Relaxed structures from a DFT study of these cases:
- the reaction O-H* + HfCp(NMe2)3 → O-Hf(C5H5)(NMe2)2* + HNMe2 (HfCp(NMe2)3 = (cyclopentadienyl)tris(dimethylamido)hafnium) at a full inhibitor layer of acetylacetone (enol) (bound by Hacac + OH* → C5H7O2* + H2O; 3.3 per nm²), less one molecule per cell, on amorphous HfO2 with 6.7 OH per nm²
- (cyclopentadienyl)tris(dimethylamido)hafnium adsorbed on a full inhibitor layer of acetylacetone (enol) (bound by Hacac + OH* → C5H7O2* + H2O; 3.3 per nm²), less one molecule per cell, on amorphous HfO2 with 6.7 OH per nm²
- the reaction [C5H7O2]* + HfCp(NMe2)3 → NMe2* + [C5H7O2]Hf(C5H5)(NMe2)2* (HfCp(NMe2)3 = (cyclopentadienyl)tris(dimethylamido)hafnium) at a full inhibitor layer of acetylacetone (enol) (bound by Hacac + OH* → C5H7O2* + H2O; 3.3 per nm²), less one molecule per cell, on amorphous HfO2 with 6.7 OH per nm²
- the reaction O-H* + HfCp(NMe2)3 → O-Hf(C5H5)(NMe2)2* + HNMe2 (HfCp(NMe2)3 = (cyclopentadienyl)tris(dimethylamido)hafnium) at a full inhibitor layer of acetylacetone (enol) (bound by Hacac + OH* → C5H7O2* + H2O; 3.3 per nm²) on amorphous HfO2 with 6.7 OH per nm²
- the reaction [C5H7O2]* + HfCp(NMe2)3 → NMe2* + [C5H7O2]Hf(C5H5)(NMe2)2* (HfCp(NMe2)3 = (cyclopentadienyl)tris(dimethylamido)hafnium) at a full inhibitor layer of acetylacetone (enol) (bound by Hacac + OH* → C5H7O2* + H2O; 3.3 per nm²) on amorphous HfO2 with 6.7 OH per nm²
- (cyclopentadienyl)tris(dimethylamido)hafnium adsorbed on a full inhibitor layer of acetylacetone (enol) (bound by Hacac + OH* → C5H7O2* + H2O; 3.3 per nm²) on amorphous HfO2 with 6.7 OH per nm²

They can include metastable forms and reference structures, such as a clean host or a free molecule. Learned potentials proposed many of the starting structures, and made any amorphous part.

A slab (C26H55Hf29N3O66), relaxed in r2SCAN+rVV10 with the first 49 atoms held:
179
Lattice="11.0452 0 0 -0.3012 10.8186 0 0 0 35" pbc="T T F"
H 3.936 6.808 6
O 4.147 7.473 6.655
H 0.503 1.544 7.021
H 2.618 3.776 7.005
O 1.034 0.885 7.479
O 1.971 3.436 7.627
H 6.892 8.544 7.691
O 1.544 9.102 7.869
O 9.528 8.735 8.066
Hf 3.057 7.979 8.209
H 4.377 10.627 8.22
O 2.018 6.307 8.3
O 4.565 9.685 8.311
O 6.901 8.257 8.61
Hf -0.088 9.996 8.559
O 10.165 4.413 8.75
Hf 2.333 1.742 8.914
O 4.261 1.958 8.916
Hf 1.026 4.792 8.981
H 6.879 6.044 8.958
O 9.872 0.572 9.287
O 6.962 5.309 9.578
O 7.571 2.533 9.751
Hf 8.725 8.243 9.782
O 1.72 0.124 9.932
Hf 5.617 9.168 10.042
O 1.548 3.061 10.13
Hf 8.717 4.309 10.109
O 3.958 7.954 10.117
Hf 5.618 2.347 10.356
O 9.403 6.454 10.389
O 10.53 9.066 10.431
O 5.564 0.263 10.567
Hf 8.797 1.012 10.78
O 7.66 9.826 10.836
O 0.983 5.385 10.872
O 5.046 4.194 10.951
O 6.887 7.56 10.973
O 9.74 2.813 11.216
Hf 6.206 5.764 11.69
O 1.466 8.172 11.661
Hf 0.733 10.249 11.7
Hf -0.152 6.857 11.828
Hf 0.517 3.438 11.92
O 7.726 4.499 11.956
O 4.279 2.079 12.061
O 6.846 1.814 12.203
Hf 3.387 7.977 12.179
O 5.192 9.052 12.168
O 9.977 0.179 12.259
O 1.015 1.496 12.359
O 4.187 6.156 12.381
O 10.286 5.044 12.595
O 2.796 10.201 12.607
Hf 5.132 0.315 12.682
Hf 7.369 8.683 12.745
Hf 4.055 3.937 12.821
O 9.419 8.116 12.774
O 2.066 4.1 13.157
O 6.813 6.867 13.474
O 6.668 10.457 13.492
Hf 7.425 3.197 13.586
O 5.797 4.37 13.6
O 0.442 9.922 13.722
O 0.396 6.861 13.909
Hf 10.763 1.083 13.984
O -0.039 3.156 14.181
O 8.848 1.781 14.276
O 2.999 8.112 14.265
O 3.844 2.771 14.614
Hf 10.255 5.139 14.578
O 4.41 0.171 14.662
Hf 10.124 8.623 14.711
Hf 2.235 10.116 14.736
O 8.289 4.767 14.762
O 7.942 8.747 14.816
H 5.056 6.283 15.018
Hf 7.872 0.186 15.122
O 1.529 1.224 15.1
O 6.529 1.928 15.055
Hf 1.921 3.325 15.063
O 3.224 5.262 15.299
Hf 7.504 6.676 15.424
Hf 1.856 6.842 15.374
O 9.599 10.54 15.396
O 9.557 6.863 15.617
O 0.782 4.976 15.835
O 0.965 8.654 15.842
O 5.475 6.356 15.894
Hf 4.833 1.68 16.038
O 6.208 10.799 16.636
H 6.474 3.925 16.767
O 3.176 0.085 16.886
O 3.041 3.128 16.93
O 5.543 3.664 16.857
H 6.044 9.898 16.94
Hf 4.147 5.133 17.061
H 0.511 0.199 17.23
O 7.687 5.331 17.202
O 7.418 7.999 17.198
O 2.693 6.757 17.301
H 2.689 2.945 17.811
H 0.773 9.501 17.843
C 2.497 0.263 17.971
C 0.795 10.576 18.043
H 2.512 7.291 18.077
O 5.108 1.516 18.234
C 8.226 5.502 18.335
C 8.088 7.946 18.274
H 9.202 9.74 18.372
H 9.282 3.678 18.584
O 5.132 6.395 18.555
H 7.524 9.93 18.842
C 8.544 6.759 18.86
C 8.384 9.265 18.927
O 3.293 4.51 19.003
H 0.337 10.805 19.006
C 3.015 0.904 19.099
H 7.615 3.63 19.142
C 8.515 4.252 19.115
H 5.187 8.951 19.15
C 4.33 1.392 19.209
C 4.65 6.948 19.589
H 9.062 6.811 19.807
H 2.382 0.963 19.972
H -0.107 8.192 19.975
C 5.253 8.259 19.995
H 8.684 9.166 19.971
H 8.929 1.142 20.139
H 8.859 4.455 20.129
C 3.035 5.17 20.061
H 6.315 8.115 20.206
C 3.606 6.407 20.359
H 0.257 1.839 20.459
H 5.095 2.862 20.535
H 1.09 4.446 20.488
C 4.871 1.792 20.554
H 5.814 1.268 20.725
H 1.826 9.876 20.752
C 0.371 8.201 20.944
H 4.758 8.691 20.864
C 2.054 4.535 20.999
C 8.898 0.947 21.223
H 2.387 3.52 21.228
H 3.284 6.93 21.249
H 8.164 0.16 21.403
H 4.181 1.577 21.37
C 1.384 9.1 21.358
C 0.121 1.607 21.527
N 10.192 0.559 21.742
H 8.539 1.872 21.704
H 1.097 1.328 21.941
H 1.924 5.105 21.917
H 8.393 7.126 21.938
H 10.864 2.546 22.022
H 10.438 6.515 22.022
C 0.109 7.322 22.018
H 6.872 7.851 22.452
C 1.749 8.768 22.685
C 7.908 7.653 22.759
Hf 10.441 9.694 22.757
C 0.96 7.667 23.093
N 8.592 8.885 23.078
H 2.491 9.277 23.283
H 6.801 9.91 23.543
H 7.858 6.973 23.626
C 7.778 9.673 23.992
H 10.189 1.502 24.135
H 0.985 7.18 24.057
H 8.261 10.62 24.244
N -0.032 10.581 24.527
C 10.809 1.067 24.92
H 7.588 9.138 24.935
H 0.588 1.767 25.13
H 1.204 9.082 25.348
C 0.811 10.068 25.587
H 10.203 1.005 25.838
H 1.665 10.737 25.784
H 0.254 9.98 26.534

A slab (C26H55Hf29N3O66), relaxed in r2SCAN+rVV10 with the first 49 atoms held:
179
Lattice="11.0452 0 0 -0.3012 10.8186 0 0 0 35" pbc="T T F"
H 3.936 6.808 6
O 4.147 7.473 6.655
H 0.503 1.544 7.021
H 2.618 3.776 7.005
O 1.034 0.885 7.479
O 1.971 3.436 7.627
H 6.892 8.544 7.691
O 1.544 9.102 7.869
O 9.528 8.735 8.066
Hf 3.057 7.979 8.209
H 4.377 10.627 8.22
O 2.018 6.307 8.3
O 4.565 9.685 8.311
O 6.901 8.257 8.61
Hf -0.088 9.996 8.559
O 10.165 4.413 8.75
Hf 2.333 1.742 8.914
O 4.261 1.958 8.916
Hf 1.026 4.792 8.981
H 6.879 6.044 8.958
O 9.872 0.572 9.287
O 6.962 5.309 9.578
O 7.571 2.533 9.751
Hf 8.725 8.243 9.782
O 1.72 0.124 9.932
Hf 5.617 9.168 10.042
O 1.548 3.061 10.13
Hf 8.717 4.309 10.109
O 3.958 7.954 10.117
Hf 5.618 2.347 10.356
O 9.403 6.454 10.389
O 10.53 9.066 10.431
O 5.564 0.263 10.567
Hf 8.797 1.012 10.78
O 7.66 9.826 10.836
O 0.983 5.385 10.872
O 5.046 4.194 10.951
O 6.887 7.56 10.973
O 9.74 2.813 11.216
Hf 6.206 5.764 11.69
O 1.466 8.172 11.661
Hf 0.733 10.249 11.7
Hf -0.152 6.857 11.828
Hf 0.517 3.438 11.92
O 7.726 4.499 11.956
O 4.279 2.079 12.061
O 6.846 1.814 12.203
Hf 3.387 7.977 12.179
O 5.192 9.052 12.168
O 9.976 0.17 12.243
O 1.011 1.499 12.372
O 4.148 6.142 12.381
O 10.295 5.04 12.581
O 2.807 10.189 12.616
Hf 5.157 0.317 12.68
O 9.393 8.117 12.75
Hf 4.008 3.958 12.763
Hf 7.343 8.689 12.764
O 2.027 4.141 13.191
O 6.776 6.861 13.442
Hf 7.399 3.193 13.627
O 5.76 4.345 13.59
O 6.609 10.427 13.589
O 0.45 9.89 13.712
O 0.421 6.897 13.876
Hf 10.699 1.048 13.965
O -0.082 3.125 14.218
O 8.804 1.769 14.298
O 3.059 8.124 14.304
Hf 10.35 5.155 14.544
O 4.36 0.36 14.617
O 3.754 3.012 14.632
O 8.374 4.741 14.659
Hf 10.098 8.59 14.676
Hf 2.256 10.164 14.715
O 7.939 8.687 14.83
O 1.499 1.143 15.071
Hf 1.829 3.186 15.105
Hf 7.866 0.167 15.23
O 6.49 1.937 15.252
O 9.591 10.511 15.337
Hf 7.489 6.605 15.361
O 9.589 6.81 15.545
Hf 1.879 6.984 15.481
H 4.89 7.141 15.556
O 1.033 5.021 15.714
O 0.944 8.665 15.885
Hf 4.658 1.875 16.053
O 5.565 6.698 16.084
H 6.029 4.053 16.736
O 3.337 0.097 16.836
O 5.073 3.907 16.89
O 3.078 6.531 16.937
O 2.664 2.759 16.981
O 7.373 5.154 16.952
O 6.923 10.469 17.026
H 8.976 3.034 17.055
H 7.066 9.524 17.206
O 7.828 7.69 17.31
H 0.801 0.123 17.597
H 2.84 3.457 17.629
C 8.361 4.927 17.747
Hf 4.592 5.672 17.917
H 1.131 9.348 17.893
C 2.859 0.086 18.042
O 5.38 1.525 18.017
C 8.614 3.477 17.992
H 7.664 2.983 18.215
C 8.688 7.318 18.158
C 1.185 10.379 18.24
C 9.088 5.963 18.311
H 10.29 8.623 18.541
H 0.983 6.587 18.631
H 0.852 4.089 18.745
H 9.331 3.28 18.781
O 5.223 7.44 18.848
H 0.541 2.351 18.941
H 8.698 9.31 18.89
H 9.896 5.73 18.987
C 9.307 8.409 18.971
C 3.57 0.548 19.147
C 4.808 1.201 19.095
H 6.206 9.826 19.218
O 3.393 4.958 19.29
H 3.114 8.044 19.258
H 0.873 10.436 19.281
O 6.145 4.957 19.417
C 0.67 3.299 19.476
C 1.193 6.994 19.61
C 5.986 7.799 19.812
H 2.616 3.04 19.885
C 2.332 7.754 19.94
H 10.8 3.518 20.025
H 9.47 8.137 20.01
H 3.134 0.368 20.118
C 5.979 9.257 20.125
H 6.541 1.28 20.31
C 5.506 1.626 20.346
H 5.536 2.72 20.338
C 6.815 5.544 20.311
N 1.78 3.235 20.436
H 4.967 9.545 20.425
C 6.778 6.928 20.543
H 8.747 4.762 20.688
C 0.43 6.819 20.791
H 1.368 1.201 20.869
H 10.55 6.273 20.89
H 6.68 9.515 20.918
C 7.756 4.711 21.143
Hf 2.495 5.479 21.099
H 7.45 3.667 21.152
H 5.025 1.266 21.255
H 7.39 7.334 21.336
C 2.271 8.049 21.323
C 1.575 2.139 21.393
H 4.022 3.69 21.815
C 1.092 7.482 21.847
H 10.713 4.176 21.888
H 2.998 8.616 21.883
H 2.461 2.022 22.016
H 0.74 2.366 22.046
H 7.847 5.088 22.162
N 4.145 5.754 22.241
H 5.61 4.222 22.323
C 4.541 4.384 22.497
H 4.677 7.705 22.769
C 0.04 4.492 22.864
N 1.457 4.742 22.859
H 0.776 7.5 22.879
H 10.497 5.39 23.148
H 5.912 6.496 23.105
C 4.829 6.679 23.103
H 4.3 4.048 23.517
H 10.799 3.709 23.59
H 4.491 6.608 24.149
C 1.809 5.155 24.197
H 2.873 5.351 24.297
H 1.277 6.076 24.518
H 1.538 4.384 24.939

A slab (C24H48Hf29N2O66), relaxed in r2SCAN+rVV10 with the first 49 atoms held:
169
Lattice="11.0452 0 0 -0.3012 10.8186 0 0 0 35" pbc="T T F"
H 3.936 6.808 6
O 4.147 7.473 6.655
H 0.503 1.544 7.021
H 2.618 3.776 7.005
O 1.034 0.885 7.479
O 1.971 3.436 7.627
H 6.892 8.544 7.691
O 1.544 9.102 7.869
O 9.528 8.735 8.066
Hf 3.057 7.979 8.209
H 4.377 10.627 8.22
O 2.018 6.307 8.3
O 4.565 9.685 8.311
O 6.901 8.257 8.61
Hf -0.088 9.996 8.559
O 10.165 4.413 8.75
Hf 2.333 1.742 8.914
O 4.261 1.958 8.916
Hf 1.026 4.792 8.981
H 6.879 6.044 8.958
O 9.872 0.572 9.287
O 6.962 5.309 9.578
O 7.571 2.533 9.751
Hf 8.725 8.243 9.782
O 1.72 0.124 9.932
Hf 5.617 9.168 10.042
O 1.548 3.061 10.13
Hf 8.717 4.309 10.109
O 3.958 7.954 10.117
Hf 5.618 2.347 10.356
O 9.403 6.454 10.389
O 10.53 9.066 10.431
O 5.564 0.263 10.567
Hf 8.797 1.012 10.78
O 7.66 9.826 10.836
O 0.983 5.385 10.872
O 5.046 4.194 10.951
O 6.887 7.56 10.973
O 9.74 2.813 11.216
Hf 6.206 5.764 11.69
O 1.466 8.172 11.661
Hf 0.733 10.249 11.7
Hf -0.152 6.857 11.828
Hf 0.517 3.438 11.92
O 7.726 4.499 11.956
O 4.279 2.079 12.061
O 6.846 1.814 12.203
Hf 3.387 7.977 12.179
O 5.192 9.052 12.168
O 9.977 0.17 12.242
O 1.01 1.501 12.37
O 4.155 6.146 12.382
O 10.29 5.041 12.589
O 2.804 10.193 12.613
Hf 5.154 0.315 12.679
Hf 4.005 3.956 12.759
O 9.397 8.118 12.756
Hf 7.348 8.685 12.763
O 2.027 4.152 13.19
O 6.802 6.854 13.449
Hf 7.395 3.196 13.623
O 5.757 4.347 13.584
O 6.614 10.423 13.583
O 0.445 9.889 13.714
O 0.404 6.899 13.878
Hf 10.699 1.053 13.962
O -0.082 3.13 14.218
O 8.807 1.782 14.288
O 3.048 8.121 14.29
O 4.367 0.332 14.621
O 3.751 2.981 14.604
Hf 10.343 5.15 14.553
O 8.359 4.751 14.706
Hf 10.1 8.597 14.685
Hf 2.248 10.163 14.722
O 7.949 8.682 14.831
O 1.495 1.147 15.061
Hf 1.836 3.189 15.102
Hf 7.859 0.188 15.218
O 6.489 1.931 15.227
O 9.587 10.519 15.336
Hf 7.527 6.629 15.377
H 4.899 7.119 15.449
Hf 1.863 6.982 15.46
O 9.61 6.815 15.601
O 1.027 5.023 15.705
O 0.948 8.669 15.887
Hf 4.647 1.851 16.041
O 5.562 6.693 16.007
H 6.135 3.96 16.651
O 3.283 0.078 16.825
O 5.173 3.875 16.775
O 3.126 6.518 16.85
O 2.721 2.784 16.945
O 6.871 10.515 17.003
O 7.362 5.26 17.064
H 7.023 9.57 17.185
O 7.785 7.838 17.316
H 0.718 0.286 17.536
H 9.068 3.235 17.464
H 2.857 3.436 17.659
Hf 4.669 5.647 17.734
H 0.931 9.47 17.834
C 2.758 0.123 18.016
O 5.302 1.527 18.026
C 8.259 5.113 17.987
C 1.052 10.493 18.186
C 8.593 3.704 18.335
C 8.486 7.523 18.318
H 7.674 3.143 18.527
C 8.852 6.189 18.615
H 0.419 6.928 18.69
O 5.153 7.434 18.739
O 3.285 4.761 18.927
H 2.875 7.941 18.916
H 1.375 2.584 19.026
H 10.021 8.81 19.003
H 8.419 9.557 18.967
C 3.451 0.589 19.127
C 4.703 1.216 19.095
H 9.272 3.644 19.183
C 8.959 8.64 19.198
H 6.076 9.786 19.217
H 0.728 10.583 19.221
H 9.53 5.992 19.431
O 5.905 4.972 19.461
H 10.77 2.323 19.617
C 0.931 7.14 19.62
C 2.231 7.674 19.739
C 5.687 7.794 19.845
C 0.758 2.548 19.923
H 2.969 0.479 20.088
C 5.705 9.262 20.102
H 4.675 9.601 20.239
H 6.45 1.404 20.279
H 8.869 8.389 20.256
C 5.384 1.626 20.359
H 5.283 2.713 20.434
H 1.09 1.689 20.529
Hf 2.268 5.24 20.506
C 6.321 5.527 20.519
N 0.849 3.774 20.683
C 6.217 6.904 20.771
C 0.429 6.909 20.929
H 7.646 3.936 21.022
H 6.295 9.525 20.978
C 2.553 7.728 21.112
H 4.961 1.158 21.245
H 10.509 6.498 21.183
C 6.993 4.645 21.53
H 3.487 8.07 21.53
H 9.976 3.648 21.586
H 6.636 7.297 21.687
H 3.026 2.734 21.801
C 1.434 7.262 21.849
C 0 3.703 21.853
H 6.227 4.066 22.053
N 3.377 4.779 22.203
H 7.558 5.215 22.266
H 0.223 2.807 22.453
H 0.138 4.57 22.503
C 3.4 3.382 22.597
H 4.42 3.046 22.848
H 1.376 7.171 22.924
H 3.958 6.63 23.022
C 3.907 5.576 23.285
H 2.783 3.203 23.493
H 4.925 5.258 23.56
H 3.296 5.48 24.2

A slab (C15H32Hf28O66), relaxed in r2SCAN+rVV10 with the first 49 atoms held:
141
Lattice="11.0452 0 0 -0.3012 10.8186 0 0 0 30" pbc="T T F"
H 3.936 6.808 6
O 4.147 7.473 6.655
H 0.503 1.544 7.021
H 2.618 3.776 7.005
O 1.034 0.885 7.479
O 1.971 3.436 7.627
H 6.892 8.544 7.691
O 1.544 9.102 7.87
O 9.528 8.735 8.066
Hf 3.057 7.979 8.209
H 4.377 10.627 8.22
O 2.018 6.307 8.3
O 4.565 9.685 8.312
O 6.901 8.257 8.61
Hf -0.088 9.996 8.559
O 10.165 4.413 8.75
Hf 2.333 1.742 8.914
O 4.261 1.958 8.916
Hf 1.026 4.792 8.981
H 6.879 6.044 8.958
O 9.872 0.572 9.287
O 6.962 5.309 9.578
O 7.571 2.533 9.751
Hf 8.725 8.243 9.782
O 1.72 0.124 9.932
Hf 5.617 9.168 10.042
O 1.548 3.061 10.13
Hf 8.717 4.309 10.109
O 3.958 7.954 10.117
Hf 5.618 2.347 10.356
O 9.403 6.454 10.389
O 10.53 9.066 10.431
O 5.564 0.263 10.567
Hf 8.797 1.012 10.78
O 7.66 9.826 10.836
O 0.983 5.385 10.872
O 5.046 4.194 10.951
O 6.887 7.56 10.973
O 9.74 2.813 11.216
Hf 6.206 5.764 11.69
O 1.466 8.172 11.661
Hf 0.733 10.249 11.7
Hf -0.152 6.857 11.828
Hf 0.517 3.438 11.92
O 7.726 4.499 11.956
O 4.279 2.079 12.061
O 6.846 1.814 12.203
Hf 3.387 7.977 12.179
O 5.192 9.052 12.168
O 9.976 0.18 12.26
O 1.014 1.497 12.36
O 4.185 6.155 12.38
O 10.288 5.044 12.597
O 2.797 10.203 12.607
Hf 5.13 0.314 12.682
Hf 7.365 8.684 12.747
Hf 4.056 3.938 12.821
O 9.416 8.115 12.773
O 2.066 4.098 13.157
O 6.807 6.869 13.478
O 6.664 10.457 13.494
Hf 7.424 3.198 13.587
O 5.798 4.371 13.599
O 0.441 9.924 13.721
O 0.396 6.862 13.905
Hf 10.761 1.083 13.983
O -0.038 3.157 14.186
O 8.847 1.782 14.278
O 3.003 8.112 14.261
O 3.846 2.77 14.614
Hf 10.257 5.14 14.58
O 4.41 0.168 14.667
Hf 10.122 8.621 14.708
Hf 2.231 10.117 14.741
O 8.29 4.768 14.761
O 7.94 8.748 14.818
Hf 7.871 0.186 15.124
O 1.529 1.223 15.1
O 6.526 1.928 15.056
Hf 1.921 3.323 15.062
H 5.047 6.312 15.05
O 3.221 5.252 15.302
Hf 7.503 6.675 15.427
Hf 1.863 6.848 15.368
O 9.6 10.54 15.395
O 9.556 6.863 15.613
O 0.787 4.982 15.842
O 0.965 8.651 15.836
O 5.479 6.353 15.922
Hf 4.83 1.675 16.039
O 6.228 10.808 16.651
H 6.471 3.932 16.792
O 3.159 0.057 16.883
O 3.047 3.102 16.928
O 5.541 3.664 16.873
H 6.085 9.916 16.989
Hf 4.131 5.117 17.064
H 0.507 0.122 17.218
O 7.701 5.333 17.204
O 7.435 7.996 17.214
O 2.782 6.836 17.258
H 2.667 2.923 17.798
H 0.752 9.44 17.886
C 2.486 0.205 17.976
H 2.653 7.425 18.003
C 0.783 10.519 18.047
O 5.071 1.505 18.234
H 9.152 9.811 18.202
C 8.285 5.504 18.315
C 8.165 7.945 18.252
H 9.308 3.658 18.543
O 5.166 6.256 18.634
C 8.646 6.76 18.818
O 3.093 4.59 18.938
C 8.494 9.267 18.886
H 7.591 9.872 18.99
H 0.323 10.782 18.998
C 3.004 0.824 19.116
C 8.576 4.255 19.095
C 4.298 1.366 19.213
H 7.663 3.656 19.159
H 5.517 8.766 19.431
C 4.708 6.826 19.667
H 9.213 6.813 19.737
H 8.992 9.162 19.849
H 2.384 0.827 20.002
C 2.813 5.298 19.959
H 8.957 4.46 20.094
H 0.745 4.899 20.138
C 5.49 7.988 20.2
C 3.527 6.437 20.327
H 6.523 7.679 20.369
C 4.816 1.837 20.544
H 4.981 2.916 20.485
H 5.786 1.374 20.734
C 1.637 4.835 20.766
H 1.769 3.782 21.023
H 5.064 8.396 21.114
H 3.223 6.981 21.21
H 4.136 1.618 21.366
H 1.489 5.421 21.671

A slab (C26H55Hf29N3O66), relaxed in r2SCAN+rVV10 with the first 49 atoms held:
179
Lattice="11.0452 0 0 -0.3012 10.8186 0 0 0 35" pbc="T T F"
H 3.936 6.808 6
O 4.147 7.473 6.655
H 0.503 1.544 7.021
H 2.618 3.776 7.005
O 1.034 0.885 7.479
O 1.971 3.436 7.627
H 6.892 8.544 7.691
O 1.544 9.102 7.869
O 9.528 8.735 8.066
Hf 3.057 7.979 8.209
H 4.377 10.627 8.22
O 2.018 6.307 8.3
O 4.565 9.685 8.311
O 6.901 8.257 8.61
Hf -0.088 9.996 8.559
O 10.165 4.413 8.75
Hf 2.333 1.742 8.914
O 4.261 1.958 8.916
Hf 1.026 4.792 8.981
H 6.879 6.044 8.958
O 9.872 0.572 9.287
O 6.962 5.309 9.578
O 7.571 2.533 9.751
Hf 8.725 8.243 9.782
O 1.72 0.124 9.932
Hf 5.617 9.168 10.042
O 1.548 3.061 10.13
Hf 8.717 4.309 10.109
O 3.958 7.954 10.117
Hf 5.618 2.347 10.356
O 9.403 6.454 10.389
O 10.53 9.066 10.431
O 5.564 0.263 10.567
Hf 8.797 1.012 10.78
O 7.66 9.826 10.836
O 0.983 5.385 10.872
O 5.046 4.194 10.951
O 6.887 7.56 10.973
O 9.74 2.813 11.216
Hf 6.206 5.764 11.69
O 1.466 8.172 11.661
Hf 0.733 10.249 11.7
Hf -0.152 6.857 11.828
Hf 0.517 3.438 11.92
O 7.726 4.499 11.956
O 4.279 2.079 12.061
O 6.846 1.814 12.203
Hf 3.387 7.977 12.179
O 5.192 9.052 12.168
O 9.983 0.179 12.249
O 1.01 1.501 12.364
O 4.175 6.155 12.353
O 10.279 5.043 12.588
O 2.802 10.222 12.61
Hf 5.145 0.321 12.685
Hf 3.997 3.967 12.812
O 9.407 8.114 12.768
Hf 7.352 8.674 12.758
O 2.004 4.09 13.2
O 6.8 6.847 13.496
O 6.645 10.417 13.532
Hf 7.404 3.183 13.592
O 5.771 4.323 13.6
O 0.457 9.91 13.706
O 0.407 6.894 13.875
Hf 10.76 1.084 13.97
O 8.844 1.784 14.267
O -0.068 3.149 14.258
O 3.063 8.156 14.26
O 3.763 2.806 14.558
Hf 10.279 5.127 14.556
O 4.424 0.226 14.674
Hf 10.133 8.609 14.687
Hf 2.256 10.16 14.705
O 8.295 4.755 14.779
O 7.946 8.689 14.838
O 1.55 1.186 15.106
O 6.523 1.841 15.128
Hf 7.892 0.182 15.157
Hf 1.871 3.306 15.203
O 3.325 5.387 15.15
Hf 1.879 6.879 15.316
O 9.616 10.51 15.321
Hf 7.548 6.654 15.422
H 5.016 6.914 15.382
O 9.595 6.834 15.6
O 0.848 5.089 15.766
O 0.998 8.677 15.839
Hf 4.723 1.845 16.001
O 5.544 6.591 16.133
H 6.569 3.97 16.642
O 5.628 3.746 16.671
H 10.458 1.12 16.826
H 9.584 2.663 16.806
O 3.353 0.198 16.918
O 3.162 3.29 16.946
Hf 4.113 5.053 16.891
O 6.965 10.55 17.001
H 7.179 9.61 17.143
O 7.654 5.303 17.235
C 10.332 2.07 17.343
O 2.718 6.704 17.263
O 7.849 7.944 17.324
N 0.551 2.795 17.384
H 1.298 2.182 17.701
H 1.368 9.161 17.794
H 10.795 4.654 17.922
O 5.475 1.524 18.045
H 2.454 7.166 18.06
H 0.702 10.72 18.091
C 2.813 10.698 18.14
H 5.513 7.814 18.234
C 0.459 3.923 18.311
H 9.934 1.865 18.35
H 1.431 4.404 18.399
C 8.073 5.351 18.426
C 8.518 7.749 18.379
C 1.501 10.049 18.422
H 10.167 9.042 18.537
H 8.108 3.224 18.685
H 8.63 9.861 18.731
C 5.244 0.762 19.01
C 8.651 6.494 18.989
C 9.176 8.954 18.992
O 4.406 5.536 19.075
C 4.021 0.082 19.176
H 0.126 3.6 19.31
C 7.86 4.119 19.256
C 5.406 7.665 19.315
H 6.789 4.056 19.479
H 1.371 9.829 19.481
H 6.78 10.738 19.461
C 4.309 6.696 19.564
H 6.347 7.216 19.643
H 5.249 8.624 19.801
C 6.365 0.557 19.988
H 0.27 1.332 19.96
H 9.093 6.426 19.974
H 0.167 7.051 20.016
H 9.3 8.865 20.073
H 3.495 10.457 20.138
H 6.87 1.5 20.198
H 8.423 4.147 20.189
C 3.149 7.173 20.247
H 3.067 8.252 20.295
H 1.925 1.439 20.574
H 5.085 2.81 20.67
C 2.06 6.468 20.709
H 6.053 0.076 20.915
C 0.879 1.343 20.872
O 2.067 5.189 20.937
C 0.758 7.171 20.931
H 9.517 2.255 21.118
H 0.889 8.239 21.102
H 4.634 4.384 21.293
H 0.744 0.365 21.361
C 4.794 3.344 21.58
H 0.191 6.722 21.746
N 0.469 2.429 21.754
H 4.146 0.753 22
C 10.101 2.304 22.047
N 3.587 2.778 22.155
H 5.634 3.3 22.289
Hf 1.86 3.779 22.358
H 9.884 1.381 22.609
H 9.732 3.151 22.626
C 3.799 1.477 22.748
H 2.868 1.086 23.171
H 4.551 1.511 23.551
H 1.705 6.739 23.596
H 10.432 5.369 23.689
C 0.353 5.012 24.014
C 1.572 5.733 23.965
C 2.593 4.907 24.485
C 0.627 3.737 24.56
H 3.64 5.16 24.559
H 10.957 2.945 24.717
C 2.01 3.671 24.849
H 2.534 2.821 25.26
